Relaxed point defects in In2SiO5 (P21/c)

Each is one defect in a periodic cell, named by the atoms that it adds and removes. Nearby atoms may have rearranged, and its site needn't be the most stable one. Unless it was free, the lattice is the bulk crystal's, which may come from another functional.

One interstitial Si atom (In32O80Si17, charge +4), loosely relaxed in r2SCAN:
129
Lattice="7.533 -6.5627 6.6817 7.533 6.5627 6.6817 -2.6108 0 12.6894" pbc="T T T"
O 1.663 0.28 1.502
In 0.643 0.888 3.321
O 2.656 -2.389 3.373
O 2.687 0.761 3.942
In 3.619 -0.889 4.79
In 3.172 2.391 5.182
O 5.865 -0.38 5.275
O 0.1 0.542 5.386
O 4.195 -2.518 5.954
O 2.025 -1.108 6.372
O 6.666 2.024 6.381
In 6.238 -2.406 6.547
Si 0.478 -0.591 6.49
Si 5.761 0.675 6.549
O 6.672 -4.609 6.635
O 4.139 0.961 6.569
In 6.21 4.152 6.559
O 2.062 2.513 7.139
O 6.211 -0.286 7.777
In 2.996 -2.384 7.905
O 0.488 0.297 7.876
O 5.119 3.32 8.334
O 5.214 -2.94 8.387
In 2.575 0.929 8.379
O 8.276 -3.76 8.902
O 8.147 2.764 8.877
O 3.488 -0.781 9.114
O 1.364 -2.339 9.614
In 5.588 -1.121 9.582
O 6.067 -5.307 9.677
Si 5.151 -3.978 9.711
In -0.618 0.88 9.681
Si 5.024 2.678 9.817
O 10.2 -2.162 9.899
In 8.193 0.858 9.912
O 3.457 2.245 9.949
Si 8.629 -2.621 10.011
O 7.706 -1.263 9.993
Si 8.557 3.866 10.032
O 7.705 5.243 10.022
O 5.931 1.341 10.331
O 1.416 0.743 10.383
O 10.241 0.795 10.566
O 5.395 3.912 10.793
O 5.59 -2.933 10.862
In 2.321 -0.952 11.081
O 8.45 2.821 11.34
O 8.621 -3.527 11.39
In 11.193 -0.871 11.394
O 4.682 -0.536 11.435
In 1.906 2.346 11.616
O -1.222 0.491 11.708
In 10.789 2.428 11.735
O 13.337 -0.291 11.862
Si 5.669 0.621 12.017
O 7.317 0.362 12.092
O 2.873 -2.505 12.311
O 11.685 -2.476 12.627
O 5.379 2.145 12.744
In 4.934 -2.421 12.838
O 0.738 -1.022 12.816
Si -0.877 -0.653 12.826
In 4.913 4.397 12.789
O 5.379 -4.574 13.004
O 9.519 -0.99 13.044
In 7.519 -4.161 13.194
Si 13.285 0.623 13.238
O 11.681 1.01 13.248
O 7.021 4.67 13.165
O 7.009 -2 13.264
Si 7.943 -0.684 13.273
O 2.915 1.075 13.275
In 7.64 2.637 13.285
O 0.687 2.478 13.475
O 5.258 0.061 13.689
O 9.645 2.519 13.759
Si 4.348 1.45 13.995
In 1.66 -2.414 14.306
O 13.596 -0.559 14.331
O 7.993 0.408 14.499
O 3.983 3.103 14.541
In 10.532 -2.366 14.561
In 1.163 0.836 14.691
O 4.009 -2.773 14.762
In 10.167 0.893 14.966
O 6.85 2.756 15.237
O 7.026 -3.819 15.257
O 2.206 -0.807 15.52
O 11.081 -0.79 15.778
O 4.499 1.196 15.773
O 4.781 -5.232 16.035
Si 3.873 -3.899 16.015
Si 3.671 2.66 16.124
O 8.911 -2.156 16.202
O 6.384 -1.309 16.238
In 4.266 -1.021 16.189
O 2.097 2.341 16.184
Si 7.352 -2.645 16.334
In 6.953 0.827 16.35
O 6.406 5.266 16.315
In 13.127 -0.824 16.399
O 11.077 2.269 16.416
Si 7.275 3.901 16.36
O 8.982 0.786 16.95
O 4.171 3.822 17.079
O 4.204 -2.887 17.242
O 7.342 -3.533 17.726
In 9.866 -0.915 17.731
O 7.227 2.907 17.675
In 9.423 2.41 18.157
O 12.017 -0.248 18.257
O 6.208 0.473 18.301
O 10.36 -2.48 19.04
O 8.22 -0.985 19.388
Si 6.613 -0.623 19.444
In 6.172 -4.178 19.502
O 5.708 -1.973 19.495
In 6.188 2.399 19.508
O 5.73 4.57 19.459
Si 11.959 0.689 19.628
O 10.373 1.096 19.671
O 8.239 2.533 20.115
O 12.281 -0.485 20.737
O 6.608 0.362 20.777
In 9.023 -2.341 20.896
In 8.809 0.876 21.267
O 9.781 -0.826 22.087
O 9.792 2.321 22.641
In 11.831 -0.767 22.808

One interstitial In atom (In33O80Si16, charge +3), loosely relaxed in r2SCAN:
129
Lattice="7.533 -6.5627 6.6817 7.533 6.5627 6.6817 -2.6108 0 12.6894" pbc="T T T"
O 2.77 -2.235 3.228
In 0.604 0.892 3.36
O 2.684 0.843 3.917
In 3.683 -0.814 4.715
In 3.072 2.518 5.112
O -0.132 0.153 5.282
O 4.165 -2.468 5.91
In 6.218 -2.364 6.51
O 2.069 -0.988 6.462
Si 0.436 -0.763 6.456
Si 5.809 0.674 6.473
O 4.199 1.049 6.509
O 6.746 1.998 6.531
In 6.256 4.166 6.52
O 6.724 -4.555 6.58
O 2.025 2.523 7.111
O 6.181 -0.454 7.601
O 0.341 0.293 7.766
In 3.016 -2.448 7.892
In 2.62 0.818 8.128
O 5.186 -2.905 8.364
O 5.28 3.633 8.367
In 9.322 -2.104 8.844
O 8.415 2.72 8.833
O 3.511 -0.789 9.05
O 7.904 -3.519 9.274
O 1.404 -2.229 9.494
O 6.034 -5.336 9.616
Si 5.212 -3.948 9.641
In 5.5 -0.715 9.609
In -0.654 0.822 9.632
O 3.616 2.245 9.646
O 6.112 1.345 9.739
Si 5.21 2.681 9.693
O 7.788 5.248 9.771
Si 8.705 3.926 9.926
O 7.518 -1.146 10.049
In 8.204 0.964 10.023
O 1.433 0.747 10.139
O 10.272 0.797 10.558
O 5.838 -2.909 10.824
Si 7.646 -2.657 10.84
O 5.564 3.79 10.826
O 9.661 -2.246 10.868
In 2.292 -0.931 11.015
In 2.086 2.413 11.163
O 8.618 3.041 11.316
O 4.407 -0.304 11.499
O 8.169 -4.051 11.561
In 11.159 -0.806 11.585
O -1.23 0.419 11.628
In 10.755 2.45 11.756
O 7.831 0.584 12.052
O 3.014 3.984 12.134
O 2.891 -2.528 12.231
O 7.252 -1.951 12.626
O 11.737 -2.498 12.668
O 0.768 -0.99 12.775
Si -0.834 -0.622 12.818
O 5.403 1.934 12.844
In 5.059 4.153 12.847
O 5.307 -4.589 12.939
In 4.921 -2.408 12.865
Si 4.404 0.66 12.863
O 2.806 1.188 12.954
Si 8.065 -0.595 13.134
Si 13.336 0.656 13.17
O 11.743 1.069 13.224
In 7.538 2.344 13.196
O 9.678 -0.872 13.333
O 7.114 4.441 13.285
In 7.4 -4.474 13.368
O 9.602 2.456 13.769
O 4.806 -0.518 13.942
O -0.907 0.492 14.084
In 1.707 -2.378 14.244
O 13.678 -0.496 14.253
O 7.744 0.188 14.505
In 10.621 -2.449 14.613
O 3.888 -2.931 14.716
In 1.244 0.99 14.674
O 4.041 3.565 14.697
In 10.17 0.845 14.934
O 6.91 -3.697 15.248
O 6.981 2.729 15.241
O 2.219 -0.71 15.405
O 11.117 -0.799 15.782
O 4.774 -5.275 16.036
In 4.285 -0.903 16.022
O 2.237 2.353 16.048
Si 3.866 -3.921 16.05
O 4.742 1.267 16.089
Si 3.86 2.63 16.067
O 6.407 5.242 16.247
O 8.995 -2.351 16.307
In 6.879 0.88 16.309
Si 7.348 3.918 16.288
Si 7.373 -2.65 16.407
In 13.191 -0.907 16.352
O 6.454 -1.313 16.491
O 11.14 2.328 16.492
O 8.982 0.8 16.839
O 4.233 -2.809 17.189
O 4.214 3.776 17.176
O 7.406 -3.675 17.727
In 9.975 -0.861 17.669
O 7.371 3.05 17.692
O 3.25 -0.324 17.842
In 9.46 2.365 18.139
O 12.057 -0.31 18.192
O 6.391 0.604 18.4
O 8.366 -1.145 19.127
Si 6.83 -0.658 19.27
In 6.196 -4.282 19.367
In 6.256 2.511 19.437
O 5.845 -2.001 19.455
O 5.78 4.613 19.524
Si 11.963 0.602 19.553
O 10.353 0.955 19.612
O 8.301 2.478 20.134
O 7.947 -3.687 20.604
In 9.634 -2.458 20.685
O 12.284 -0.539 20.675
O 6.852 -0.079 20.862
In 8.887 0.889 21.364
O 9.564 -0.966 22.115
In 11.794 -0.909 22.737
O 9.801 2.253 22.79
O 10.721 -0.241 24.467

One interstitial In atom (In33O80Si16, charge +1), loosely relaxed in r2SCAN:
129
Lattice="7.533 -6.5627 6.6817 7.533 6.5627 6.6817 -2.6108 0 12.6894" pbc="T T T"
O 2.736 -2.174 3.134
In 0.689 0.909 3.271
O 2.775 0.861 3.837
In 3.687 -0.876 4.645
O 5.066 1.642 4.944
O 5.875 -0.504 5.279
O 0.17 0.578 5.359
In 3.086 2.305 5.353
O 4.183 -2.523 5.86
O 2.131 -0.993 6.319
Si 0.553 -0.586 6.44
O 6.684 -4.574 6.538
In 6.253 -2.324 6.526
Si 5.698 0.715 6.482
In 6.229 4.147 6.54
O 6.765 2.005 6.626
O 4.1 0.934 6.913
O 1.996 2.547 7.195
O 6.193 -0.4 7.657
In 3.068 -2.343 7.821
O 0.491 0.259 7.847
O 5.183 -2.954 8.314
O 5.143 3.596 8.346
In 2.58 0.9 8.397
O 8.315 -3.767 8.858
O 8.299 2.816 8.861
O 3.504 -0.825 9.167
O 1.404 -2.295 9.639
In 5.621 -0.886 9.63
In -0.647 0.892 9.602
O 6.083 -5.254 9.674
Si 5.162 -3.906 9.672
Si 5.142 2.661 9.708
O 6.062 1.335 9.793
O 3.545 2.287 9.844
O 10.264 -2.232 9.86
O 7.755 -1.277 9.938
In 8.194 0.891 9.928
Si 8.687 3.969 9.94
O 7.745 5.3 9.95
Si 8.665 -2.62 9.958
O 1.391 0.794 10.269
O 10.277 0.756 10.56
O 5.562 -2.79 10.778
O 5.553 3.836 10.772
In 2.355 -0.86 11.081
O 8.713 3.033 11.3
O 8.638 -3.515 11.351
In 11.187 -0.924 11.374
In 1.922 2.457 11.417
O 4.626 -0.426 11.514
O -1.233 0.456 11.63
O 13.305 -0.277 11.817
In 10.804 2.363 11.781
O 7.74 0.551 12.009
O 2.877 -2.475 12.274
O 11.672 -2.5 12.623
In 5.037 4.599 12.64
O 5.408 -4.46 12.84
In 4.953 -2.348 12.823
O 0.741 -1.007 12.76
Si -0.875 -0.648 12.772
Si 4.488 0.536 12.81
O 2.899 0.961 12.768
O 5.483 1.819 12.9
In 7.627 2.456 13.04
In 7.513 -4.081 13.119
O 7.07 -1.903 13.118
O 9.611 -0.984 13.124
Si 8.017 -0.586 13.147
O 7.174 4.63 13.063
Si 13.302 0.654 13.186
O 11.707 1.031 13.296
O 0.707 2.469 13.292
O 9.612 2.546 13.783
O 4.778 -0.49 14.031
O -0.933 0.321 14.109
In 1.725 -2.39 14.231
O 13.683 -0.502 14.274
O 7.95 0.357 14.504
In 1.252 0.86 14.488
In 10.54 -2.346 14.594
In 4.905 2.962 14.627
O 3.878 -2.965 14.69
In 10.142 0.918 14.965
O 6.976 -3.767 15.156
O 2.575 2.52 15.226
O 7.008 2.772 15.188
O 2.253 -0.714 15.41
O 11.066 -0.75 15.816
Si 3.832 -3.917 16.042
O 4.764 -5.24 16.097
In 4.289 -0.965 16.062
O 4.708 1.366 16.152
Si 7.329 -2.654 16.293
O 8.934 -2.253 16.29
O 6.42 -1.304 16.26
In 13.155 -0.835 16.303
O 6.381 5.215 16.271
In 6.938 0.812 16.367
O 11.098 2.261 16.444
Si 7.35 3.92 16.357
Si 3.435 2.335 16.623
O 8.973 0.803 16.934
O 4.002 3.789 17.06
O 4.227 -2.826 17.169
O 7.247 -3.611 17.62
O 7.245 2.916 17.651
In 9.872 -0.862 17.765
In 9.467 2.455 18.099
O 12.099 -0.19 18.196
O 6.288 0.472 18.348
O 10.426 -2.464 19.002
In 6.17 -4.19 19.438
O 8.262 -1.009 19.375
O 5.751 4.567 19.412
O 5.775 -1.996 19.482
Si 6.656 -0.64 19.474
In 6.236 2.383 19.517
Si 12.009 0.794 19.553
O 10.402 1.088 19.578
O 8.297 2.522 20.084
O 12.442 -0.261 20.703
O 6.667 0.329 20.816
In 9.079 -2.391 20.858
In 8.82 0.891 21.285
O 9.808 -0.813 22.011
In 11.811 -0.782 22.736
O 9.765 2.254 22.759

One interstitial In atom (In33O80Si16, charge +2, atomic moments summing to 0.8 μB), loosely relaxed in r2SCAN:
129
Lattice="7.533 -6.5627 6.6817 7.533 6.5627 6.6817 -2.6108 0 12.6894" pbc="T T T"
O 2.741 -2.18 3.134
In 0.688 0.905 3.267
O 2.773 0.869 3.821
In 3.682 -0.867 4.646
O 5.032 1.66 4.903
O 5.871 -0.493 5.262
In 3.067 2.319 5.348
O 0.154 0.565 5.356
O 4.189 -2.511 5.868
O 2.103 -1.026 6.309
Si 0.537 -0.595 6.44
O 6.68 -4.562 6.54
In 6.259 -2.313 6.523
Si 5.692 0.711 6.469
In 6.225 4.161 6.53
O 6.755 2.016 6.563
O 4.085 0.911 6.879
O 1.996 2.549 7.198
O 6.2 -0.386 7.647
In 3.076 -2.34 7.823
O 0.48 0.252 7.844
O 5.2 -2.93 8.336
O 5.134 3.573 8.309
In 2.581 0.902 8.394
O 8.314 -3.771 8.866
O 8.303 2.807 8.853
O 3.503 -0.822 9.168
O 1.391 -2.292 9.637
In 5.624 -0.895 9.624
In -0.632 0.904 9.61
O 6.083 -5.252 9.672
Si 5.165 -3.903 9.682
Si 5.15 2.647 9.671
O 6.068 1.323 9.771
O 3.553 2.289 9.844
O 10.261 -2.249 9.886
O 7.754 -1.278 9.949
In 8.194 0.886 9.931
Si 8.688 3.966 9.933
O 7.753 5.3 9.94
Si 8.656 -2.627 9.97
O 1.4 0.803 10.266
O 10.27 0.771 10.576
O 5.591 3.826 10.72
O 5.563 -2.807 10.809
In 2.353 -0.858 11.074
O 8.711 3.033 11.297
O 8.621 -3.519 11.364
In 11.162 -0.909 11.391
In 1.926 2.469 11.42
O 4.644 -0.405 11.508
O -1.26 0.451 11.614
O 13.301 -0.275 11.835
In 10.812 2.378 11.785
O 7.691 0.553 12.022
O 2.884 -2.467 12.272
O 11.674 -2.491 12.61
In 5.063 4.556 12.558
O 0.728 -1.012 12.736
In 4.956 -2.346 12.832
Si -0.886 -0.648 12.757
Si 4.472 0.556 12.794
O 2.88 0.952 12.754
O 5.395 -4.505 12.916
O 5.412 1.92 12.881
In 7.649 2.451 13.041
In 7.504 -4.092 13.131
O 7.06 -1.907 13.139
O 9.592 -0.972 13.142
O 7.138 4.616 13.074
Si 7.993 -0.58 13.165
Si 13.302 0.667 13.199
O 11.706 1.038 13.306
O 0.716 2.481 13.31
O 9.617 2.548 13.792
O 4.81 -0.431 14.03
O -0.937 0.325 14.091
In 1.71 -2.374 14.219
O 13.694 -0.497 14.274
O 7.931 0.383 14.512
In 1.249 0.859 14.478
In 10.538 -2.347 14.599
O 3.879 -2.92 14.693
In 4.91 2.903 14.673
In 10.148 0.917 14.973
O 7.004 -3.761 15.174
O 2.699 2.541 15.171
O 6.969 2.806 15.165
O 2.253 -0.701 15.398
O 11.069 -0.758 15.823
O 4.775 -5.223 16.027
Si 3.838 -3.899 16.029
In 4.294 -0.966 16.052
O 4.729 1.344 16.189
Si 7.338 -2.655 16.322
O 6.429 -1.306 16.274
In 13.162 -0.824 16.286
O 6.36 5.22 16.254
O 8.951 -2.268 16.35
In 6.955 0.799 16.397
O 11.099 2.27 16.442
Si 7.338 3.934 16.359
Si 3.46 2.327 16.64
O 8.989 0.8 16.942
O 4.057 3.792 16.998
O 4.24 -2.827 17.169
O 7.246 -3.623 17.641
O 7.232 2.898 17.627
In 9.887 -0.859 17.793
In 9.479 2.456 18.099
O 12.109 -0.2 18.193
O 6.298 0.468 18.372
O 10.482 -2.476 19.059
O 8.269 -1.048 19.357
O 5.743 4.561 19.397
In 6.169 -4.195 19.452
O 5.777 -2.001 19.495
Si 6.668 -0.654 19.484
In 6.235 2.38 19.511
Si 12 0.746 19.574
O 10.395 1.056 19.583
O 8.302 2.525 20.07
O 12.375 -0.394 20.692
O 6.701 0.306 20.833
In 9.058 -2.379 20.884
In 8.822 0.906 21.298
O 9.797 -0.808 22.034
In 11.796 -0.732 22.778
O 9.775 2.26 22.755

O in place of one Si atom (In32O81Si15, charge +2), loosely relaxed in r2SCAN:
128
Lattice="7.533 -6.5627 6.6817 7.533 6.5627 6.6817 -2.6108 0 12.6894" pbc="T T T"
O 1.654 0.362 1.481
In 0.685 0.827 3.348
O 2.686 -2.36 3.446
O 2.748 0.73 3.93
In 3.707 -0.887 4.788
In 3.374 2.366 5.087
O 5.896 -0.359 5.258
O 0.139 0.524 5.376
O 4.207 -2.52 5.966
O 2.064 -1.048 6.437
Si 0.474 -0.647 6.475
In 6.249 4.202 6.533
O 6.763 -4.57 6.646
In 6.27 -2.377 6.553
Si 5.847 0.637 6.588
O 4.236 1.012 6.614
O 6.735 2 6.566
O 2.047 2.475 6.999
O 6.247 -0.452 7.744
O 0.397 0.306 7.824
In 3.045 -2.433 7.915
In 2.57 0.875 8.257
O 5.154 3.629 8.321
O 5.245 -2.914 8.383
O 8.297 2.931 8.766
O 8.44 -3.769 9.037
O 3.514 -0.771 9.075
O 1.402 -2.246 9.553
Si 5.172 -3.878 9.722
In 5.529 -0.799 9.745
In -0.667 0.836 9.652
O 5.999 1.392 9.724
O 3.464 2.328 9.697
Si 5.075 2.71 9.683
O 6.103 -5.215 9.751
In 8.151 1.092 9.792
O 10.231 -2.435 9.946
Si 8.594 3.926 10.028
O 7.706 5.274 10.024
O 8.82 -2.829 10.053
O 1.41 0.755 10.253
O 10.175 0.79 10.62
O 7.531 -0.727 10.672
O 5.406 3.842 10.803
O 5.499 -2.743 10.853
In 2.331 -0.914 11.058
O 8.768 -3.584 11.279
O 8.387 2.819 11.269
In 11.162 -0.807 11.487
O 4.423 -0.268 11.521
In 1.947 2.351 11.465
O -1.144 0.536 11.695
In 10.775 2.446 11.729
O 13.389 -0.29 11.876
O 7.361 0.091 11.911
O 2.841 -2.531 12.262
O 11.706 -2.466 12.593
Si -0.849 -0.601 12.829
O 5.364 -4.615 12.929
In 4.904 -2.434 12.884
O 0.766 -0.971 12.857
Si 4.471 0.639 12.9
O 5.442 1.954 12.874
In 4.932 4.16 12.861
O 2.897 1.091 13.019
O 7.058 4.603 13.109
O 7.07 -2.149 13.248
O 9.555 -1.008 13.151
Si 7.938 -0.797 13.213
Si 13.352 0.662 13.231
O 11.739 1.045 13.235
In 7.509 2.442 13.203
In 7.471 -4.271 13.281
O 0.75 2.481 13.455
O 9.59 2.507 13.704
O 4.83 -0.53 13.981
In 1.711 -2.447 14.259
O 7.789 0.421 14.304
O 13.677 -0.473 14.353
In 10.541 -2.435 14.575
In 1.274 0.837 14.631
O 3.867 -2.994 14.708
O 3.87 3.559 14.68
In 10.146 0.898 14.902
O 6.948 2.808 15.217
O 6.959 -3.83 15.298
O 2.203 -0.838 15.487
O 11.059 -0.756 15.734
Si 3.837 2.616 16.042
O 4.732 -5.308 16.065
Si 3.825 -3.961 16.051
O 8.916 -2.175 16.139
In 4.282 -0.929 16.056
O 4.75 1.27 16.068
O 2.248 2.201 16.112
Si 7.352 -2.628 16.326
O 6.412 -1.297 16.283
In 6.856 0.883 16.298
Si 7.336 3.94 16.315
O 6.396 5.261 16.301
In 13.1 -0.823 16.385
O 11.088 2.302 16.392
O 8.937 0.785 16.827
O 4.183 -2.841 17.183
O 4.174 3.754 17.162
O 7.409 -3.492 17.722
In 9.883 -0.89 17.676
O 7.331 2.988 17.667
In 9.451 2.373 18.109
O 12.01 -0.272 18.188
O 6.363 0.498 18.384
O 10.406 -2.509 18.894
In 6.273 -4.131 19.44
O 8.312 -1.008 19.428
In 6.232 2.456 19.414
O 5.767 4.633 19.408
O 5.784 -2.002 19.486
Si 6.703 -0.652 19.49
Si 11.954 0.627 19.566
O 10.356 1.024 19.617
O 8.254 2.492 20.131
O 12.271 -0.531 20.674
In 9.307 -2.424 20.816
O 6.644 0.23 20.882
In 8.784 0.837 21.297
O 9.632 -0.879 22.181
In 11.777 -0.913 22.741
O 9.751 2.211 22.763

O in place of one Si atom (In32O81Si15, charge -2), loosely relaxed in r2SCAN:
128
Lattice="7.533 -6.5627 6.6817 7.533 6.5627 6.6817 -2.6108 0 12.6894" pbc="T T T"
O 1.418 0.557 1.471
O 2.724 -2.306 3.303
O 2.725 0.704 3.815
In 3.689 -0.841 4.758
In 3.167 2.504 4.943
O 5.882 -0.338 5.223
O -0.095 0.315 5.351
O 4.181 -2.497 5.915
O 2.018 -1.054 6.404
O 6.674 -4.6 6.53
Si 0.408 -0.697 6.491
Si 5.766 0.632 6.549
O 4.159 0.99 6.548
In 6.252 -2.413 6.585
O 6.706 1.961 6.604
In 6.227 4.149 6.576
O 2.058 2.542 7.197
O 6.122 -0.5 7.681
O 0.419 0.289 7.829
In 2.974 -2.378 7.874
O 5.046 -2.98 8.343
In 2.59 0.908 8.277
O 5.228 3.606 8.454
O 7.779 -3.342 8.714
O 8.333 2.768 8.861
O 8.443 -2.112 9.106
O 3.515 -0.747 9.092
O 1.419 -2.21 9.579
In -0.659 0.881 9.647
O 6.016 -5.228 9.715
Si 5.077 -3.903 9.711
In 5.563 -0.871 9.717
O 6.052 1.314 9.771
O 3.539 2.255 9.834
Si 5.135 2.652 9.789
O 7.744 5.245 9.918
O 7.66 -1.312 10.047
In 8.182 0.87 9.96
Si 8.643 3.911 9.993
In 8.141 -5.443 10.097
O 10.804 -2.537 10.129
O 1.4 0.778 10.288
O 10.249 0.742 10.597
O 5.359 -2.76 10.831
O 5.498 3.768 10.918
In 2.389 -0.845 11.068
O 8.568 2.94 11.335
O 8.598 -3.877 11.395
In 11.2 -0.958 11.39
O 4.519 -0.293 11.542
In 1.899 2.417 11.487
O -1.2 0.491 11.69
In 10.756 2.408 11.767
O 13.338 -0.33 11.863
O 7.624 0.445 12.002
O 2.803 -2.444 12.304
O 11.729 -2.521 12.74
O 5.399 -4.581 12.908
In 4.937 -2.418 12.902
Si -0.957 -0.538 12.928
Si 4.466 0.625 12.911
O 2.869 1.021 12.936
In 4.934 4.148 12.946
O 5.402 1.949 12.967
In 7.562 -4.216 13.14
O 7.06 -1.997 13.136
O 9.607 -1.022 13.117
O 0.662 -0.871 13.066
Si 8.001 -0.681 13.12
Si 13.284 0.627 13.212
In 7.528 2.341 13.169
O 7.063 4.495 13.241
O 11.694 1.039 13.263
O 0.724 2.49 13.453
O 9.587 2.492 13.767
O 4.796 -0.523 14.017
In 1.69 -2.415 14.306
O 13.609 -0.495 14.342
O 7.941 0.303 14.463
In 10.594 -2.399 14.603
In 1.274 0.839 14.636
O 3.868 -3.027 14.685
O 3.872 3.55 14.761
In 10.122 0.857 14.947
O 6.998 -3.788 15.204
O 7.044 2.757 15.264
O 2.26 -0.827 15.487
O 11.079 -0.775 15.808
O 4.743 -5.279 16.092
Si 3.818 -3.943 16.056
In 4.302 -0.898 16.097
O 4.86 1.268 16.09
Si 3.87 2.566 16.099
O 2.376 1.96 16.176
Si 7.352 -2.663 16.33
O 8.947 -2.256 16.332
O 6.431 -1.325 16.289
In 6.924 0.838 16.306
Si 7.359 3.936 16.34
O 6.408 5.253 16.284
In 13.183 -0.88 16.431
O 11.021 2.224 16.476
O 8.948 0.767 16.941
O 4.156 -2.81 17.171
O 4.199 3.725 17.211
O 7.284 -3.625 17.674
O 7.349 3.082 17.746
In 9.912 -0.875 17.791
In 9.465 2.411 18.139
O 12.058 -0.318 18.209
O 6.418 0.56 18.375
O 10.41 -2.511 19.003
O 5.766 -1.926 19.22
In 6.188 -4.119 19.512
O 8.296 -1.036 19.458
Si 6.699 -0.629 19.464
In 6.225 2.428 19.49
O 5.733 4.631 19.538
Si 12.024 0.636 19.555
O 10.42 1.033 19.571
O 8.29 2.509 20.124
O 12.381 -0.49 20.682
O 6.626 0.291 20.836
In 9.232 -2.411 21.006
In 8.781 0.882 21.302
O 9.841 -0.678 22.026
In 11.816 -0.915 22.75
O 9.744 2.255 22.787

O in place of one Si atom (In32O81Si15, charge +1, atomic moments summing to 0.9 μB), loosely relaxed in r2SCAN:
128
Lattice="7.533 -6.5627 6.6817 7.533 6.5627 6.6817 -2.6108 0 12.6894" pbc="T T T"
O 1.659 0.327 1.5
In 0.638 0.766 3.342
O 2.672 -2.351 3.511
O 2.7 0.766 3.931
In 3.7 -0.819 4.82
In 3.332 2.497 4.957
O 5.936 -0.368 5.266
O 0.093 0.47 5.384
O 4.209 -2.486 5.966
In 6.27 -2.359 6.539
O 2.053 -1.048 6.452
Si 0.457 -0.668 6.496
O 4.221 1 6.544
In 6.261 4.22 6.547
O 6.77 -4.558 6.599
Si 5.838 0.648 6.576
O 6.736 2 6.584
O 2.043 2.49 6.914
O 6.225 -0.438 7.746
O 0.409 0.307 7.834
In 3.048 -2.441 7.915
In 2.592 0.888 8.189
O 5.246 -2.931 8.369
O 5.259 3.683 8.39
O 8.345 2.917 8.773
O 8.148 -3.818 8.927
O 3.51 -0.756 9.052
O 1.411 -2.232 9.562
O 3.477 2.352 9.619
Si 5.144 -3.882 9.712
In 5.517 -0.784 9.744
In -0.644 0.852 9.659
O 6.015 1.395 9.741
Si 5.094 2.716 9.703
O 6.039 -5.236 9.783
In 8.178 1.077 9.807
O 8.368 -2.958 9.948
Si 8.597 3.904 10.046
O 7.678 5.229 10.033
O 10.649 -2.517 10.125
O 1.43 0.793 10.261
O 10.203 0.796 10.625
O 7.51 -0.727 10.684
O 5.448 -2.726 10.831
O 5.373 3.815 10.866
O 8.456 -3.715 11.102
In 2.338 -0.89 11.051
O 8.351 2.794 11.269
In 11.205 -0.9 11.357
O 4.406 -0.223 11.506
In 1.928 2.374 11.508
O -1.128 0.53 11.702
In 10.815 2.445 11.733
O 13.39 -0.3 11.888
O 7.343 0.081 11.918
O 2.851 -2.512 12.257
O 11.733 -2.458 12.704
Si -0.837 -0.606 12.836
O 5.376 -4.607 12.898
In 4.918 -2.438 12.882
O 0.777 -0.972 12.858
Si 4.456 0.646 12.904
O 5.43 1.954 12.908
In 4.895 4.151 12.908
O 2.879 1.088 13.035
O 9.558 -1.002 13.15
O 7.048 4.579 13.144
In 7.475 -4.281 13.248
O 7.076 -2.15 13.241
Si 7.95 -0.8 13.208
Si 13.357 0.67 13.231
In 7.503 2.433 13.203
O 11.766 1.095 13.271
O 0.713 2.485 13.487
O 9.588 2.504 13.692
O 4.808 -0.539 13.971
In 1.741 -2.439 14.26
O 7.786 0.415 14.293
O 13.721 -0.433 14.37
In 10.56 -2.453 14.565
In 1.272 0.836 14.649
O 3.893 -2.998 14.699
O 3.831 3.546 14.72
In 10.16 0.871 14.863
O 6.976 2.805 15.227
O 6.975 -3.827 15.277
O 2.195 -0.851 15.51
O 11.053 -0.773 15.728
O 4.758 -5.288 16.086
Si 3.85 -3.943 16.055
In 4.29 -0.904 16.059
O 4.829 1.264 16.067
Si 3.863 2.58 16.069
O 8.926 -2.186 16.153
O 2.348 1.995 16.182
Si 7.357 -2.628 16.312
O 6.426 -1.294 16.259
In 6.898 0.869 16.299
Si 7.349 3.941 16.321
O 6.41 5.263 16.302
In 13.082 -0.865 16.383
O 11.055 2.324 16.362
O 8.959 0.773 16.826
O 4.219 -2.819 17.175
O 4.172 3.744 17.176
O 7.39 -3.493 17.712
In 9.879 -0.904 17.704
O 7.353 3.001 17.678
In 9.471 2.389 18.084
O 11.991 -0.279 18.175
O 6.39 0.506 18.391
O 10.375 -2.509 18.951
In 6.263 -4.126 19.422
O 8.309 -1.017 19.448
In 6.235 2.457 19.415
O 5.777 4.629 19.398
O 5.78 -1.987 19.497
Si 6.71 -0.646 19.501
Si 11.967 0.628 19.546
O 10.379 1.061 19.587
O 8.264 2.521 20.122
O 12.327 -0.508 20.66
O 6.653 0.239 20.888
In 9.213 -2.401 20.984
In 8.801 0.893 21.28
O 9.8 -0.694 22.081
In 11.814 -0.901 22.74
O 9.768 2.271 22.769
